Relaxed structures from a DFT study of interstitial O at the P core of the Lomer edge dislocation in GaP (F-43m)

They can include metastable forms and reference structures, such as a clean host or a free molecule. Learned potentials proposed many of the starting structures, and made any amorphous part.

The defect in the perfect supercell (Ga288OP288, net moment 1.2 μB), relaxed in r2SCAN:
577
Lattice="20.0321 -18.8864 0 20.0321 18.8864 0 0 0 15.4207" pbc="T T T"
P 20.032 -16.526 0
Ga 22.257 -15.74 0
P 15.579 -13.378 0
P 22.257 -13.379 0.001
Ga 17.805 -12.593 0.001
Ga 24.483 -12.591 0.001
P 11.129 -10.228 0
P 17.803 -10.231 0.001
P 24.481 -10.231 0.001
Ga 13.355 -9.443 0.001
Ga 20.03 -9.445 0.001
Ga 26.709 -9.442 0.001
P 13.355 -7.082 0
P 20.023 -7.085 0.001
P 26.705 -7.081 0.001
Ga 8.905 -6.297 0
Ga 15.581 -6.296 0.001
Ga 22.247 -6.297 0.002
Ga 28.938 -6.297 0.001
P 8.905 -3.935 0
P 15.578 -3.936 0
P 22.255 -3.935 0.001
P 28.931 -3.933 0.001
P 35.615 -3.934 -0.001
Ga 17.803 -3.15 0.001
Ga 31.161 -3.153 0
Ga 4.456 -3.149 0
Ga 11.13 -3.149 0
Ga 24.485 -3.15 0.001
P 4.454 -0.788 0
P 11.13 -0.788 0
P 17.807 -0.79 0.001
P 24.481 -0.787 0.001
P 31.157 -0.785 0
P 37.839 -0.787 0
Ga -0.001 -0.001 0
Ga 6.678 0 0
Ga 13.357 -0.005 0
Ga 20.033 -0.001 0.001
Ga 26.709 -0.004 0
Ga 33.384 -0.003 0
P 6.678 2.36 0
P 13.358 2.355 0
P 20.032 2.36 0.001
P 26.707 2.362 0.001
P 33.385 2.361 0
Ga 8.903 3.148 0
Ga 22.258 3.147 0.001
Ga 35.611 3.145 0
Ga 15.581 3.151 0
Ga 28.93 3.156 0
P 8.903 5.508 0.001
P 15.579 5.513 0
P 22.259 5.508 0
P 28.933 5.516 0
Ga 11.129 6.296 0
Ga 17.804 6.299 0
Ga 24.483 6.299 0
Ga 31.161 6.296 0
P 11.129 8.655 0.001
P 17.803 8.659 -0.001
P 24.484 8.659 0
Ga 20.028 9.445 -0.001
Ga 26.71 9.442 0
Ga 13.353 9.452 0
P 13.347 11.81 0
P 26.713 11.803 0
Ga 22.255 12.59 -0.001
P 22.266 14.951 -0.001
Ga 17.806 15.737 -0.001
Ga 18.918 -15.74 1.928
P 18.917 -13.379 1.928
P 25.595 -13.379 1.928
Ga 14.467 -12.591 1.928
Ga 21.143 -12.593 1.928
P 14.467 -10.229 1.928
P 21.142 -10.232 1.928
P 27.82 -10.231 1.928
Ga 10.016 -9.444 1.928
Ga 16.693 -9.444 1.929
Ga 23.368 -9.446 1.929
P 10.017 -7.082 1.928
P 16.692 -7.083 1.929
P 23.358 -7.085 1.925
P 30.051 -7.082 1.911
Ga 12.243 -6.296 1.929
Ga 18.918 -6.297 1.931
Ga 25.582 -6.299 1.925
P 5.568 -3.935 1.928
P 12.242 -3.935 1.928
P 18.914 -3.936 1.927
P 25.593 -3.935 1.929
P 32.275 -3.938 1.91
Ga 27.826 -3.153 1.936
Ga 7.792 -3.149 1.928
Ga 14.468 -3.15 1.929
Ga 21.14 -3.149 1.927
Ga 34.499 -3.15 1.929
P 1.115 -0.787 1.926
P 7.791 -0.788 1.927
P 14.469 -0.789 1.929
P 21.144 -0.788 1.928
P 27.82 -0.785 1.928
P 34.499 -0.785 1.927
Ga 3.339 0 1.927
Ga 10.017 -0.001 1.927
Ga 16.695 -0.002 1.927
Ga 23.371 -0.001 1.929
Ga 30.044 0.01 1.923
Ga 36.724 -0.002 1.928
P 3.339 2.36 1.927
P 10.017 2.359 1.927
P 16.695 2.357 1.925
P 23.37 2.361 1.928
P 30.045 2.372 1.924
P 36.725 2.361 1.927
Ga 5.564 3.147 1.928
Ga 12.244 3.142 1.926
Ga 18.92 3.148 1.928
Ga 32.274 3.148 1.928
Ga 25.595 3.152 1.926
P 12.245 5.5 1.923
P 18.92 5.508 1.926
P 25.595 5.513 1.927
P 32.273 5.511 1.927
Ga 7.79 6.296 1.929
Ga 14.465 6.304 1.929
Ga 21.145 6.296 1.927
Ga 27.822 6.295 1.93
P 14.46 8.665 1.933
P 21.145 8.656 1.926
P 27.823 8.657 1.929
Ga 10.015 9.443 1.929
Ga 16.684 9.45 1.926
Ga 23.37 9.444 1.927
P 16.685 11.809 1.931
P 23.375 11.805 1.924
Ga 18.911 12.59 1.927
Ga 25.599 12.59 1.926
P 18.93 14.952 1.921
Ga 21.151 15.739 1.925
Ga 32.287 -6.307 1.962
P 26.683 -7.083 3.849
Ga 28.908 -6.311 3.816
P 35.636 -3.937 3.841
Ga 31.162 -3.122 3.815
P 31.152 -0.763 3.847
P 15.584 5.5 3.848
Ga 11.132 6.286 3.849
P 11.137 8.638 3.844
P 20.042 11.804 3.847
Ga 17.817 15.737 3.847
P 20.033 -16.525 3.855
Ga 22.257 -15.74 3.855
P 15.58 -13.376 3.855
P 22.256 -13.38 3.855
Ga 17.806 -12.591 3.856
Ga 24.481 -12.592 3.856
P 11.129 -10.23 3.856
P 17.806 -10.23 3.856
P 24.479 -10.233 3.856
Ga 13.355 -9.444 3.856
Ga 20.033 -9.444 3.857
Ga 26.707 -9.444 3.858
P 13.354 -7.082 3.856
P 20.033 -7.084 3.858
Ga 8.903 -6.297 3.855
Ga 15.581 -6.297 3.857
Ga 22.263 -6.299 3.862
P 8.904 -3.935 3.855
P 15.58 -3.936 3.856
P 22.247 -3.937 3.852
P 28.936 -3.936 3.862
Ga 24.471 -3.153 3.853
Ga 4.452 -3.148 3.855
Ga 11.129 -3.149 3.856
Ga 17.806 -3.149 3.857
P 4.453 -0.788 3.854
P 11.129 -0.788 3.855
P 17.807 -0.788 3.856
P 24.483 -0.788 3.854
P 37.842 -0.785 3.855
Ga 0 0 3.854
Ga 6.677 -0.002 3.855
Ga 13.355 -0.002 3.856
Ga 20.033 -0.001 3.857
Ga 26.708 0.011 3.852
Ga 33.386 -0.001 3.857
P 6.677 2.358 3.855
P 13.355 2.358 3.856
P 20.032 2.36 3.856
P 26.706 2.371 3.852
P 33.387 2.365 3.855
Ga 8.902 3.147 3.855
Ga 15.582 3.143 3.852
Ga 22.259 3.147 3.857
Ga 28.938 3.141 3.86
Ga 35.612 3.149 3.855
P 8.902 5.505 3.856
P 22.257 5.509 3.856
P 28.936 5.508 3.857
Ga 17.805 6.297 3.853
Ga 24.482 6.296 3.856
Ga 31.161 6.293 3.856
P 17.806 8.657 3.852
P 24.483 8.657 3.855
Ga 20.03 9.444 3.852
Ga 26.708 9.443 3.856
Ga 13.345 9.491 3.861
P 13.306 11.841 3.93
P 26.71 11.804 3.855
Ga 15.532 12.581 3.859
Ga 22.262 12.592 3.851
P 22.261 14.952 3.854
P 29.987 -7.167 5.685
P 32.336 -3.846 5.682
Ga 18.924 -15.733 5.783
P 18.921 -13.374 5.783
P 25.587 -13.389 5.783
Ga 14.468 -12.592 5.783
Ga 21.146 -12.589 5.784
P 27.799 -10.253 5.788
P 14.467 -10.23 5.783
P 21.145 -10.23 5.784
Ga 10.015 -9.445 5.783
Ga 16.694 -9.444 5.784
Ga 23.373 -9.441 5.788
P 10.016 -7.083 5.783
P 16.693 -7.083 5.784
P 23.381 -7.082 5.787
Ga 12.242 -6.297 5.784
Ga 18.921 -6.297 5.785
Ga 25.625 -6.311 5.821
P 5.566 -3.935 5.782
P 12.242 -3.935 5.783
P 18.918 -3.936 5.784
P 25.573 -3.942 5.772
Ga 21.145 -3.15 5.785
Ga 7.79 -3.149 5.783
Ga 14.468 -3.149 5.784
Ga 27.781 -3.122 5.767
Ga 34.538 -3.115 5.758
P 1.114 -0.788 5.782
P 7.79 -0.788 5.782
P 14.468 -0.788 5.783
P 21.146 -0.788 5.784
P 27.82 -0.763 5.771
P 34.515 -0.758 5.786
Ga 3.337 -0.003 5.782
Ga 10.016 -0.001 5.783
Ga 16.695 -0.001 5.784
Ga 23.374 -0.003 5.784
Ga 30.07 -0.026 5.818
Ga 36.733 0.014 5.783
P 3.336 2.356 5.782
P 10.015 2.359 5.782
P 16.694 2.359 5.783
P 23.371 2.36 5.784
P 30.051 2.351 5.786
P 36.732 2.373 5.782
Ga 5.559 3.141 5.783
Ga 12.241 3.147 5.784
Ga 18.919 3.149 5.783
Ga 25.597 3.148 5.784
Ga 32.273 3.142 5.786
P 12.241 5.505 5.783
P 18.918 5.509 5.783
P 25.596 5.51 5.784
P 32.274 5.508 5.783
Ga 7.777 6.284 5.785
Ga 14.47 6.287 5.773
Ga 21.143 6.297 5.783
Ga 27.822 6.293 5.784
P 14.472 8.637 5.764
P 21.143 8.657 5.782
P 27.822 8.656 5.783
Ga 9.993 9.397 5.76
Ga 16.688 9.447 5.78
Ga 23.368 9.444 5.782
P 16.714 11.807 5.763
P 23.372 11.805 5.782
Ga 18.928 12.591 5.771
Ga 25.596 12.59 5.783
P 18.923 14.953 5.782
Ga 21.144 15.738 5.783
Ga 32.117 -6.189 6.052
P 20.033 -16.525 7.71
Ga 22.257 -15.739 7.711
P 15.58 -13.377 7.71
P 22.257 -13.379 7.711
Ga 17.807 -12.591 7.711
Ga 24.482 -12.588 7.711
P 11.129 -10.231 7.711
P 17.806 -10.23 7.711
P 24.487 -10.229 7.712
Ga 13.355 -9.445 7.711
Ga 20.033 -9.444 7.712
Ga 26.708 -9.399 7.711
P 13.355 -7.083 7.711
P 20.033 -7.084 7.712
P 26.803 -7.054 7.712
Ga 8.903 -6.297 7.711
Ga 15.581 -6.297 7.711
Ga 22.265 -6.301 7.712
Ga 29.218 -6.195 7.71
O 31.164 -5.513 7.712
P 8.904 -3.935 7.71
P 15.58 -3.936 7.711
P 22.256 -3.938 7.712
P 28.818 -3.854 7.711
P 35.609 -3.934 7.71
Ga 31.157 -3.483 7.711
Ga 24.485 -3.153 7.711
Ga 4.451 -3.149 7.71
Ga 11.129 -3.149 7.711
Ga 17.806 -3.149 7.711
P 31.166 -0.883 7.711
P 4.452 -0.789 7.71
P 11.129 -0.788 7.71
P 17.807 -0.788 7.711
P 24.484 -0.789 7.711
P 37.842 -0.784 7.71
Ga 0 -0.001 7.71
Ga 6.676 -0.002 7.71
Ga 13.355 -0.001 7.711
Ga 20.034 -0.001 7.711
Ga 26.713 -0.003 7.711
Ga 33.347 -0.019 7.71
P 6.676 2.357 7.71
P 13.355 2.359 7.71
P 20.032 2.36 7.711
P 26.71 2.362 7.711
P 33.387 2.356 7.71
Ga 8.902 3.147 7.711
Ga 15.581 3.148 7.711
Ga 22.259 3.147 7.711
Ga 28.94 3.14 7.711
Ga 35.61 3.145 7.71
P 8.9 5.504 7.711
P 15.579 5.506 7.71
P 22.257 5.508 7.711
P 28.936 5.506 7.711
Ga 11.126 6.304 7.71
Ga 17.802 6.298 7.71
Ga 24.482 6.296 7.711
Ga 31.161 6.292 7.711
P 11.126 8.661 7.711
P 17.804 8.658 7.71
P 24.482 8.657 7.71
Ga 13.381 9.399 7.71
Ga 20.028 9.446 7.71
Ga 26.708 9.442 7.71
P 13.477 11.719 7.71
P 20.034 11.806 7.709
P 26.71 11.804 7.71
Ga 15.632 12.579 7.709
Ga 22.257 12.591 7.71
P 22.26 14.952 7.71
Ga 17.798 15.737 7.709
Ga 32.117 -6.189 9.368
Ga 18.923 -15.733 9.638
P 18.921 -13.374 9.639
P 25.587 -13.389 9.639
Ga 14.468 -12.593 9.638
Ga 21.146 -12.589 9.638
P 27.799 -10.253 9.635
P 14.467 -10.23 9.638
P 21.145 -10.23 9.639
Ga 10.015 -9.445 9.638
Ga 16.694 -9.444 9.639
Ga 23.373 -9.441 9.635
P 10.016 -7.083 9.638
P 16.693 -7.083 9.638
P 23.38 -7.083 9.637
Ga 12.242 -6.297 9.638
Ga 18.921 -6.297 9.638
Ga 25.624 -6.312 9.602
P 5.566 -3.935 9.637
P 12.242 -3.935 9.638
P 18.917 -3.936 9.639
Ga 21.145 -3.151 9.638
Ga 7.79 -3.149 9.638
Ga 14.468 -3.149 9.638
P 1.113 -0.788 9.638
P 7.79 -0.789 9.638
P 14.468 -0.788 9.638
P 21.145 -0.788 9.639
P 34.515 -0.758 9.634
Ga 3.337 -0.003 9.638
Ga 10.016 -0.001 9.638
Ga 16.695 -0.001 9.638
Ga 23.373 -0.003 9.639
Ga 30.07 -0.026 9.603
Ga 36.733 0.014 9.636
P 3.335 2.356 9.638
P 10.015 2.358 9.638
P 16.694 2.359 9.639
P 23.371 2.36 9.639
P 30.051 2.351 9.636
P 36.732 2.373 9.638
Ga 5.559 3.141 9.638
Ga 12.241 3.147 9.638
Ga 18.919 3.149 9.639
Ga 25.597 3.148 9.637
Ga 32.273 3.142 9.634
P 12.241 5.505 9.638
P 18.918 5.509 9.638
P 25.595 5.51 9.638
P 32.274 5.508 9.638
Ga 7.777 6.284 9.637
Ga 14.47 6.287 9.648
Ga 21.143 6.297 9.638
Ga 27.822 6.293 9.637
P 21.143 8.657 9.638
P 27.822 8.656 9.637
Ga 16.688 9.447 9.639
Ga 23.368 9.444 9.638
P 23.372 11.805 9.638
Ga 18.928 12.591 9.647
Ga 25.596 12.59 9.638
P 18.922 14.953 9.637
Ga 21.144 15.738 9.637
P 29.987 -7.167 9.738
P 25.573 -3.942 9.651
P 32.336 -3.846 9.74
Ga 27.781 -3.123 9.655
Ga 34.538 -3.114 9.661
P 27.82 -0.764 9.651
P 14.472 8.637 9.656
Ga 9.994 9.397 9.662
P 16.714 11.807 9.655
P 13.306 11.84 11.491
P 20.032 -16.525 11.566
Ga 22.257 -15.74 11.566
P 15.58 -13.376 11.566
P 22.255 -13.38 11.567
Ga 17.806 -12.591 11.566
Ga 24.481 -12.592 11.566
P 11.129 -10.23 11.565
P 17.805 -10.23 11.566
P 24.479 -10.233 11.567
Ga 13.355 -9.444 11.566
Ga 20.032 -9.444 11.566
Ga 26.707 -9.444 11.565
P 13.354 -7.083 11.565
P 20.032 -7.084 11.565
P 26.681 -7.084 11.575
Ga 8.903 -6.297 11.566
Ga 15.581 -6.297 11.566
Ga 22.262 -6.299 11.562
Ga 28.908 -6.311 11.606
P 8.904 -3.935 11.565
P 15.58 -3.936 11.566
P 22.246 -3.937 11.571
P 28.936 -3.937 11.56
P 35.636 -3.936 11.577
Ga 24.471 -3.154 11.57
Ga 4.452 -3.149 11.565
Ga 11.129 -3.149 11.566
Ga 17.806 -3.149 11.566
Ga 31.163 -3.122 11.606
P 4.452 -0.788 11.566
P 11.129 -0.788 11.566
P 17.807 -0.788 11.566
P 24.483 -0.788 11.568
P 31.152 -0.762 11.574
P 37.841 -0.785 11.565
Ga 0 0 11.566
Ga 6.677 -0.002 11.566
Ga 13.355 -0.002 11.566
Ga 20.033 -0.001 11.566
Ga 26.708 0.01 11.57
Ga 33.386 -0.001 11.563
P 6.676 2.358 11.566
P 13.355 2.358 11.565
P 20.032 2.36 11.566
P 26.706 2.371 11.57
P 33.387 2.364 11.566
Ga 8.902 3.146 11.567
Ga 15.582 3.143 11.569
Ga 22.258 3.147 11.566
Ga 28.937 3.142 11.561
Ga 35.612 3.148 11.566
P 8.902 5.505 11.565
P 15.584 5.5 11.573
P 22.257 5.509 11.566
P 28.936 5.507 11.564
Ga 11.132 6.285 11.572
Ga 17.806 6.297 11.567
Ga 24.482 6.296 11.565
Ga 31.161 6.293 11.565
P 11.137 8.637 11.578
P 17.806 8.657 11.568
P 24.483 8.657 11.565
Ga 20.03 9.444 11.567
Ga 26.708 9.443 11.565
Ga 13.345 9.491 11.558
P 20.042 11.804 11.572
P 26.71 11.804 11.565
Ga 15.533 12.583 11.557
Ga 22.262 12.592 11.568
P 22.26 14.952 11.565
Ga 17.818 15.737 11.572
Ga 18.918 -15.74 13.493
P 18.917 -13.379 13.494
P 25.595 -13.379 13.494
Ga 14.467 -12.591 13.494
Ga 21.143 -12.593 13.494
P 14.467 -10.229 13.494
P 21.141 -10.233 13.495
P 27.82 -10.231 13.494
Ga 10.016 -9.444 13.493
Ga 16.693 -9.444 13.494
Ga 23.368 -9.446 13.494
P 10.017 -7.082 13.492
P 16.692 -7.083 13.493
P 23.357 -7.085 13.498
P 30.05 -7.083 13.511
Ga 12.243 -6.296 13.493
Ga 18.918 -6.297 13.492
Ga 25.582 -6.299 13.498
Ga 32.286 -6.306 13.458
P 5.568 -3.936 13.492
P 12.242 -3.935 13.493
P 18.914 -3.937 13.495
P 25.593 -3.936 13.495
P 32.275 -3.938 13.51
Ga 27.825 -3.153 13.486
Ga 7.792 -3.149 13.493
Ga 14.467 -3.15 13.493
Ga 21.14 -3.15 13.496
Ga 34.499 -3.15 13.491
P 1.115 -0.787 13.493
P 7.792 -0.788 13.493
P 14.469 -0.789 13.492
P 21.144 -0.788 13.494
P 27.82 -0.785 13.494
P 34.499 -0.786 13.493
Ga 3.339 -0.001 13.493
Ga 10.017 -0.001 13.494
Ga 16.695 -0.002 13.495
Ga 23.371 -0.002 13.493
Ga 30.044 0.011 13.497
Ga 36.724 -0.002 13.492
P 3.339 2.36 13.494
P 10.017 2.359 13.494
P 16.695 2.357 13.496
P 23.37 2.361 13.494
P 30.045 2.372 13.497
P 36.725 2.361 13.493
Ga 5.564 3.147 13.494
Ga 12.244 3.142 13.495
Ga 18.92 3.148 13.494
Ga 32.274 3.148 13.493
Ga 25.595 3.152 13.496
P 12.245 5.5 13.498
P 18.92 5.508 13.494
P 25.595 5.513 13.495
P 32.273 5.511 13.494
Ga 7.79 6.296 13.493
Ga 14.465 6.304 13.492
Ga 21.145 6.296 13.494
Ga 27.822 6.295 13.491
P 14.46 8.665 13.487
P 21.145 8.656 13.494
P 27.823 8.657 13.492
Ga 10.015 9.443 13.492
Ga 16.684 9.45 13.492
Ga 23.37 9.444 13.493
P 16.684 11.809 13.486
P 23.375 11.804 13.495
Ga 18.91 12.591 13.491
Ga 25.599 12.59 13.494
P 18.93 14.952 13.497
Ga 21.151 15.738 13.495
P 20.029 11.805 15.419
Ga 15.572 12.588 15.419
